Relaxed crystal structures

Li5MoAs3 (C2/m), relaxed in r2SCAN:
{"group": "C2/m", "cell": {"a": 6.033, "b": 18.007, "c": 6.023, "beta": 86.99}, "sites": [["Mo", "4g", 0, 0.0819, 0], ["As", "4i", 0.2257, 0, 0.2247], ["As", "8j", 0.2373, 0.162, 0.7597], ["Li", "4g", 0, 0.4118, 0], ["Li", "4g", 0, 0.2553, 0], ["Li", "4h", 0, 0.0882, 0.5], ["Li", "4h", 0, 0.4184, 0.5], ["Li", "4h", 0, 0.2503, 0.5]]}

Li6MoAs3 (C2/m), relaxed in r2SCAN:
{"group": "C2/m", "cell": {"a": 6.224, "b": 17.441, "c": 6.224, "beta": 90.16}, "sites": [["Mo", "4g", 0, 0.0737, 0], ["As", "4i", 0.2595, 0, 0.2572], ["As", "8j", 0.234, 0.1579, 0.763], ["Li", "4g", 0, 0.4117, 0], ["Li", "4g", 0, 0.2521, 0], ["Li", "4h", 0, 0.0858, 0.5], ["Li", "4h", 0, 0.398, 0.5], ["Li", "4h", 0, 0.244, 0.5], ["Li", "4i", 0.2915, 0, 0.7127]]}

Li4MoAs3 (C2/m), relaxed in r2SCAN:
{"group": "C2/m", "cell": {"a": 6.144, "b": 17.651, "c": 6.143, "beta": 87.93}, "sites": [["Mo", "4g", 0, 0.0864, 0], ["As", "4i", 0.2197, 0, 0.2178], ["As", "8j", 0.2247, 0.1624, 0.7648], ["Li", "4g", 0, 0.4179, 0], ["Li", "4g", 0, 0.2567, 0], ["Li", "4h", 0, 0.0824, 0.5], ["Li", "4h", 0, 0.2632, 0.5]]}

Li5MoAs3 (P-1), relaxed in r2SCAN:
{"group": "P-1", "cell": {"a": 6.047, "b": 7.458, "c": 8.49, "alpha": 107.38, "beta": 91.86, "gamma": 64.08}, "sites": [["Mo", "2i", 0.9221, 0.1618, 0.1639], ["As", "2i", 0.1446, 0.1555, 0.9227], ["As", "2i", 0.1574, 0.1626, 0.4039], ["As", "2i", 0.5307, 0.4823, 0.2453], ["Li", "2i", 0.4171, 0.1722, 0.1744], ["Li", "2i", 0.2633, 0.4873, -0.0036], ["Li", "2i", 0.1067, 0.8269, 0.3415], ["Li", "2i", 0.5993, 0.8289, 0.3344], ["Li", "2i", 0.2534, 0.4906, 0.4879]]}

LiMoTeS (F-43m), relaxed in r2SCAN:
{"group": "F-43m", "cell": {"a": 10.604}, "sites": [["Li", "16e", 0.869, 0.869, 0.869], ["Mo", "16e", 0.404, 0.404, 0.404], ["S", "16e", 0.6247, 0.6247, 0.6247], ["Te", "16e", 0.1319, 0.1319, 0.1319]]}

Li2MoSn6 (I4/m), relaxed in r2SCAN:
{"group": "I4/m", "cell": {"a": 6.829, "c": 16.945}, "sites": [["Mo", "4e", 0, 0, 0.0821], ["Li", "4e", 0, 0, 0.2583], ["Li", "4e", 0, 0, 0.4214], ["Sn", "8h", 0.3366, 0.1489, 0], ["Sn", "16i", 0.1525, 0.3271, 0.1617]]}

LiInMo4S8 (F-43m), relaxed in r2SCAN:
{"group": "F-43m", "cell": {"a": 10.093}, "sites": [["In", "4a", 0, 0, 0], ["Li", "4d", 0.75, 0.75, 0.75], ["Mo", "16e", 0.3983, 0.3983, 0.3983], ["S", "16e", 0.6262, 0.6262, 0.6262], ["S", "16e", 0.1405, 0.1405, 0.1405]]}

Na5Mo3S8 (R3m), relaxed in r2SCAN:
{"group": "R3m", "cell": {"a": 7.055, "c": 20.161}, "sites": [["Na", "3a", 0, 0, 0.003], ["Na", "3a", 0, 0, 0.5063], ["Na", "9b", 0.4868, 0.5132, 0.4965], ["Mo", "9b", 0.4721, 0.5279, -0.0044], ["S", "3a", 0, 0, 0.2464], ["S", "3a", 0, 0, 0.7233], ["S", "9b", 0.179, 0.821, 0.0732], ["S", "9b", 0.8262, 0.1738, 0.9309]]}

Na4Mo3S8 (R3m), relaxed in LDA:
{"group": "R3m", "cell": {"a": 6.791, "c": 19.61}, "sites": [["Na", "3a", 0, 0, 0.505], ["Na", "9b", 0.4864, 0.5136, 0.4973], ["Mo", "9b", 0.4744, 0.5256, 0.9969], ["S", "3a", 0, 0, 0.246], ["S", "3a", 0, 0, 0.7236], ["S", "9b", 0.1673, 0.8327, 0.0713], ["S", "9b", 0.833, 0.167, 0.9337]]}

Na2Mo3S13 (Cm), relaxed in r2SCAN:
{"group": "Cm", "cell": {"a": 11.486, "b": 15.622, "c": 5.929, "beta": 120.53}, "sites": [["Na", "4b", 0.51, 0.1673, 0.05], ["Mo", "2a", 0.1731, 0, -0.2914], ["Mo", "4b", 0.9364, 0.0865, 0.4451], ["S", "2a", 0.0285, 0, 0.2467], ["S", "2a", 0.7274, 0, 0.1947], ["S", "4b", 0.1606, 0.1589, 0.664], ["S", "2a", 0.8117, 0, 0.5906], ["S", "4b", 0.1005, 0.1079, -0.0957], ["S", "2a", 0.3867, 0, 0.7134], ["S", "2a", 0.409, 0, 0.0848], ["S", "4b", 0.849, 0.1913, 0.0975], ["S", "4b", 0.8012, 0.219, 0.3828]]}
